Relaxed surfaces of CoZn2Al6 (I4/mmm)

Miller indices refer to the conventional cell with roughly a = 4.0 Å, c = 18.0 Å. A slab's termination, or an adsorbate's site, needn't be the most stable one. Unless it was free, the lattice is the bulk crystal's, which may come from another functional.

A (001) slab (24 Al, 4 Co and 8 Zn atoms), relaxed in r2SCAN:
36
Lattice="4.046 0 0 0 8.092 0 0 0 32.0818" pbc="T T F"
Al 0 6.043 6.756
Zn 0 4.086 8.376
Zn 0 8.01 8.379
Al 2.023 6.061 8.515
Al 0 2.013 10.134
Al 2.023 0.103 10.243
Al 2.023 3.924 10.246
Al 0 6.056 10.284
Co 2.023 6.061 11.453
Co 2.023 2.014 11.573
Al 0 2.026 12.838
Al 2.023 4.053 12.89
Al 0 6.055 12.899
Al 2.023 8.071 12.883
Zn 0 4.051 14.514
Zn 0 8.082 14.503
Al 2.023 0 16.02
Al 0 2.021 16.036
Al 2.023 4.048 16.046
Al 0 6.069 16.061
Zn 2.023 2.018 17.568
Zn 2.023 6.079 17.579
Al 2.023 0.014 19.183
Al 0 2.016 19.192
Al 2.023 4.043 19.244
Al 0 6.09 19.198
Co 0 4.055 20.509
Co 0 0.008 20.629
Al 2.023 0.013 21.798
Al 0 2.145 21.836
Al 0 5.966 21.839
Al 2.023 4.056 21.948
Al 0 0.008 23.567
Zn 2.023 1.983 23.706
Zn 2.023 6.151 23.702
Al 2.023 0.026 25.325

A (001) slab (12 Al, 2 Co and 4 Zn atoms), relaxed in r2SCAN with the first 9 atoms held:
18
Lattice="4.046 0 0 0 4.046 0 0 0 30.4352" pbc="T T F"
Zn 2.023 2.023 11.325
Al 2.023 0 12.86
Al 0 2.023 12.86
Zn 0 0 14.394
Al 2.023 0 16.041
Al 0 2.023 16.041
Co 2.023 2.023 17.375
Al 2.023 0 18.71
Al 0 2.023 18.71
Al 2.023 0 7.1
Al 0 2.023 7.1
Co 0 0 8.272
Al 2.023 0 9.717
Al 0 2.023 9.717
Zn 0 0 20.384
Al 2.023 0 21.942
Al 0 2.023 21.942
Zn 2.023 2.023 23.44

A (103) slab (24 Al, 4 Co and 8 Zn atoms), relaxed in r2SCAN:
36
Lattice="4.046 0 0 -2.023 10.8807 0 0 0 25.964" pbc="T T F"
Al 2.025 6.139 7.195
Al 0.002 2.211 7.302
Al 0.002 9.909 7.387
Zn 2.024 3.667 7.73
Zn 0.001 7.368 7.842
Co 0.001 0.045 8.117
Al 0.001 4.916 8.666
Al 2.024 1.207 8.789
Al 2.023 8.638 8.877
Al 2.024 3.747 10.349
Al 0 7.524 10.523
Al 2.024 10.871 10.458
Zn 0 5.025 11.253
Co 2.023 8.628 11.341
Zn 2.024 1.362 11.353
Al 0 2.645 12.11
Al 0 9.732 12.094
Al 2.023 6.377 12.2
Al 2.023 8.614 13.764
Al 2.023 1.465 13.854
Al 0 5.259 13.87
Zn -0.001 2.748 14.611
Co 2.023 6.363 14.623
Zn 0 9.966 14.711
Al 0 7.467 15.441
Al 2.022 4.121 15.506
Al -0.001 0.364 15.615
Al 2.023 6.353 17.087
Al -0.001 2.903 17.175
Al -0.001 10.075 17.298
Co 2.022 4.066 17.847
Zn -0.001 7.623 18.122
Zn -0.001 0.444 18.234
Al -0.002 5.082 18.577
Al 2.021 1.9 18.662
Al 2.021 8.852 18.769

A (101) slab (36 Al, 6 Co and 12 Zn atoms), relaxed in r2SCAN with the first 20 atoms held:
54
Lattice="8.092 0 0 -2.023 9.2547 0 0 0 25.8645" pbc="T T F"
Al 2.023 3.522 10.958
Al 6.069 3.522 10.958
Zn 0 5.019 11.294
Zn 4.046 5.019 11.294
Al 2.023 6.626 11.654
Al 6.069 6.626 11.654
Al 2.023 9.23 12.237
Al 6.069 9.23 12.237
Zn 2.023 1.582 12.597
Zn 6.069 1.582 12.597
Al 0 3.08 12.932
Al 4.046 3.08 12.932
Al 0 6.184 13.628
Al 4.046 6.184 13.628
Co 2.023 7.486 13.919
Co 6.069 7.486 13.919
Al 0 8.788 14.211
Al 4.046 8.788 14.211
Al 2.023 2.637 14.906
Al 6.069 2.637 14.906
Al 6.065 4.651 7.187
Zn 0.111 6.011 7.276
Zn 3.933 6.007 7.272
Al 2.026 7.482 7.848
Al 6.068 7.405 7.869
Al 0.018 0.993 8.541
Zn 6.074 2.478 8.541
Al 4.026 1.008 8.563
Zn 2.016 2.491 8.559
Al 0.034 3.988 8.899
Al 4.009 3.979 8.894
Al 0.023 7.088 9.746
Al 4.025 7.091 9.747
Co 2.023 8.409 9.98
Co 6.071 8.384 9.955
Al 2.021 0.435 10.319
Al 6.073 0.45 10.281
Zn -0.026 4.122 15.231
Zn 4.075 4.132 15.218
Al 2.022 5.732 15.505
Al 6.069 5.785 15.597
Al 2.009 8.307 16.199
Al 6.082 8.396 16.234
Zn 6.037 0.668 16.651
Zn 2.059 0.791 16.729
Al -0.115 2.19 16.99
Al 4.177 2.252 17.022
Al 2.012 3.751 17.539
Al -0.28 5.004 17.694
Al 4.313 5.003 17.693
Co 2.012 6.2 17.76
Co 6.067 6.563 17.799
Al 0.064 7.612 17.886
Al 3.97 7.595 17.867

A (211) slab (36 Al, 6 Co and 12 Zn atoms), relaxed in r2SCAN:
54
Lattice="9.0472 0 0 2.7142 9.0761 0 0 0 24.5565" pbc="T T F"
Al 4.343 4.51 7.243
Al 3.501 6.974 7.24
Al 4.893 2.085 8.032
Co 3.042 9.063 7.975
Zn 2.45 3.041 8.171
Al 6.977 4.3 8.22
Al 2.838 0.038 8.313
Zn 7.75 6.951 8.469
Al 7.415 1.35 8.597
Al 10.139 7.823 8.663
Al 9.757 4.863 8.846
Zn 5.408 6.173 8.964
Co 5.321 0.181 9.319
Al 0.925 1.568 9.6
Al 3.56 4.652 9.947
Al 3.638 7.894 9.915
Zn 8.141 3.253 10.19
Al 3.602 1.657 10.462
Zn 10.826 6.34 10.72
Al 6.376 8.019 10.723
Al 6.32 4.835 10.951
Al 6.288 1.678 11.165
Co 1.872 0.36 11.445
Al 9.064 8.129 11.365
Al 9.077 4.916 11.813
Zn 4.483 3.446 11.995
Al 9.065 1.772 12.149
Al 2.696 8.206 12.408
Zn 7.278 6.532 12.562
Al 2.684 5.062 12.743
Co 7.175 0.542 13.111
Al 2.698 1.849 13.191
Al 5.473 8.3 13.391
Al 5.441 5.143 13.605
Al 5.386 1.959 13.833
Zn 9.982 3.638 13.837
Al 8.159 8.321 14.095
Zn 3.62 6.724 14.366
Al 8.123 2.084 14.642
Al 8.201 5.326 14.61
Al 10.837 8.41 14.956
Co 3.726 0.721 15.238
Zn 6.353 3.804 15.593
Al 2.005 5.115 15.71
Al 1.623 2.155 15.894
Al 4.347 8.628 15.96
Zn 4.011 3.027 16.087
Al 6.209 0.864 16.243
Al 4.784 5.678 16.337
Zn 9.312 6.937 16.385
Al 6.869 7.893 16.525
Co 8.72 0.915 16.581
Al 8.26 3.004 17.317
Al 7.419 5.467 17.313

A (102) slab (72 Al, 12 Co and 24 Zn atoms), relaxed in r2SCAN:
108
Lattice="8.092 0 0 0 19.7916 0 0 0 25.6886" pbc="T T F"
Al 2.001 17.108 7.815
Al 6.086 17.107 7.811
Al 4.023 3.535 7.913
Zn 4.043 1.06 7.967
Al 8.086 1.167 8.103
Al 8.081 13.188 8.088
Al 4.049 13.276 8.194
Co 4.043 18.355 8.23
Co 8.089 18.47 8.246
Zn 8.09 3.722 8.348
Zn 1.981 14.624 8.546
Zn 6.104 14.632 8.564
Al 2.056 19.488 8.833
Al 6.03 19.482 8.841
Al 2.202 5.139 8.922
Al 5.867 5.135 8.924
Al 4.034 7.136 8.894
Al 6.009 9.409 9.041
Al 2.073 9.436 9.078
Zn 8.072 10.894 9.166
Zn 4.056 10.977 9.242
Al 4.045 16.09 9.329
Al 8.089 16.147 9.364
Al 6.04 2.442 9.749
Al 8.084 6.261 9.713
Al 2.045 2.42 9.769
Al 1.994 12.379 9.888
Al 6.091 12.406 9.934
Co 2.061 7.338 10.121
Co 6.014 7.323 10.108
Al 4.038 18.49 10.58
Al 0.006 18.555 10.607
Zn 4.034 3.959 10.671
Al 8.079 8.671 10.694
Zn 0.007 3.816 10.914
Al 4.05 8.709 10.917
Al 2.018 15.19 11.167
Al 6.073 15.165 11.177
Zn 2.071 0.237 11.331
Zn 6.026 0.253 11.339
Al 2.022 5.431 11.624
Al 6.068 5.401 11.615
Al 8.076 11.45 11.743
Al 4.064 11.477 11.801
Co 0.007 16.449 11.761
Co 4.039 16.415 11.753
Al 0.018 1.537 11.914
Al 4.028 1.702 11.887
Al 6.063 17.573 12.314
Zn 2.006 12.864 12.37
Al 2.03 17.604 12.374
Zn 6.089 12.878 12.474
Al 6.082 7.832 12.585
Al 2.007 7.867 12.6
Al 4.062 14.376 13.089
Al 8.079 14.411 13.104
Zn 8.072 9.366 13.215
Al 4.039 4.639 13.315
Zn 4.063 9.379 13.319
Al 0.006 4.67 13.374
Al 2.041 0.75 13.801
Al 6.051 0.914 13.774
Co 2.03 5.828 13.936
Co 6.062 5.794 13.927
Al 2.005 10.767 13.888
Al 6.085 10.794 13.945
Al 0.001 16.842 14.074
Al 4.047 16.813 14.065
Zn 0.043 2.199 14.349
Zn 3.998 2.214 14.357
Al 4.051 7.053 14.522
Al 8.088 7.078 14.511
Al 2.019 13.534 14.771
Zn 6.062 18.427 14.775
Al 6.082 13.572 14.994
Zn 2.035 18.284 15.017
Al 6.063 3.688 15.082
Al 2.031 3.753 15.109
Co 0.055 14.921 15.58
Co 4.008 14.905 15.568
Al 8.07 9.837 15.755
Al 4.075 9.864 15.801
Al 0.029 0.01 15.939
Al 4.024 0.032 15.92
Al 6.077 15.982 15.975
Al 6.072 6.096 16.325
Al 2.024 6.153 16.36
Zn 2.013 11.266 16.446
Zn 6.089 11.349 16.523
Al 0.06 12.834 16.648
Al 3.996 12.807 16.611
Al 0.039 2.761 16.847
Al 2.035 15.108 16.795
Al 0.202 17.108 16.765
Al 3.867 17.104 16.766
Al 4.013 2.756 16.855
Zn 4.088 7.62 17.142
Zn 8.057 7.612 17.125
Zn 6.071 18.521 17.341
Co 6.072 3.773 17.443
Co 2.026 3.889 17.459
Al 2.02 8.967 17.495
Al 6.075 1.285 17.585
Al 6.08 9.055 17.601
Zn 2.026 1.391 17.721
Al 2.046 18.708 17.776
Al 4.068 5.136 17.873
Al 8.075 5.137 17.878
